Computed properties of Lu2Cu2S2TeSe (Cm)

This crystal was modelled from ScCuSSe (C2/m; itself a constructed crystal) by replacing 50% of the Se by Te in an ordered pattern, then replacing Sc by Lu.

How was it computed?
Structure relaxed by HSE06 in our DFT code. Relaxed separately: r2SCAN (our DFT code) and r2SCAN+SOC (our DFT code).

Computing times, on virtual CPUs of a shared AMD EPYC server
Method | k-points | One run
HSE06 (our DFT code) | 4×3×4 | 96 s on 2 CPUs
r2SCAN (our DFT code) | 7×4×7 | 2.6 min on 1 CPU
r2SCAN+SOC (our DFT code) | 7×4×7 | 3 min on 2 CPUs
DD-RSH-CAM (VASP) | 4×2×4 | not given
One run is the wall time to compute the 8-atom cell from scratch, at fixed geometry with those k-points, plus any analysis of its bands, orbitals and charges, which differs between methods. One run of DD-RSH-CAM (VASP) leaves out the run for its permittivity. Semilocal runs correct the energies, forces and stresses of HSE06 (our DFT code) for a coarse k-mesh, and a single run's time leaves them out.

The formation energy's elemental references include the S8 molecule. The HSE06 k-mesh is coarse, which can put its gap about 0.05 eV off.

Where are the atoms?
Monoclinic, Cm (No. 8), with a = 14.510 Å, b = 3.946 Å, c = 7.003 Å, β = 114.1°
S 2a (0.6352, 0, 0.323), 2a (0.3589, 0, 0.666)
Lu 2a (0.7460, 0, 0.731), 2a (0.2441, 0, 0.256)
Cu 2a (0.9373, 0, 0.611), 2a (0.0719, 0, 0.418)
Te 2a (0.8813, 0, 0.189)
Se 2a (0.1252, 0, 0.805)

What does the calculation predict?
Band gap (eV): HSE06 gives 1.72, r2SCAN gives 1.12, r2SCAN+SOC gives 1.05
Formation energy (eV/atom): HSE06 gives −1.375, r2SCAN gives −1.354, r2SCAN+SOC gives −1.349
Volume per atom (Å³): HSE06 gives 22.88, r2SCAN gives 22.31, r2SCAN+SOC gives 22.27
Harmonic-mean hole mass (m_e): r2SCAN gives 0.33, r2SCAN+SOC gives 0.32

In HSE06 the gap is indirect. GAM in the program VASP disagrees on the formation energy, giving −0.796 eV/atom. Local-orbital PBEsol in the program CP2K disagrees on the band gap, giving 0.54 eV.

What is known of its stability?
At 0 K, HSE06 finds no imaginary vibration at the zone centre.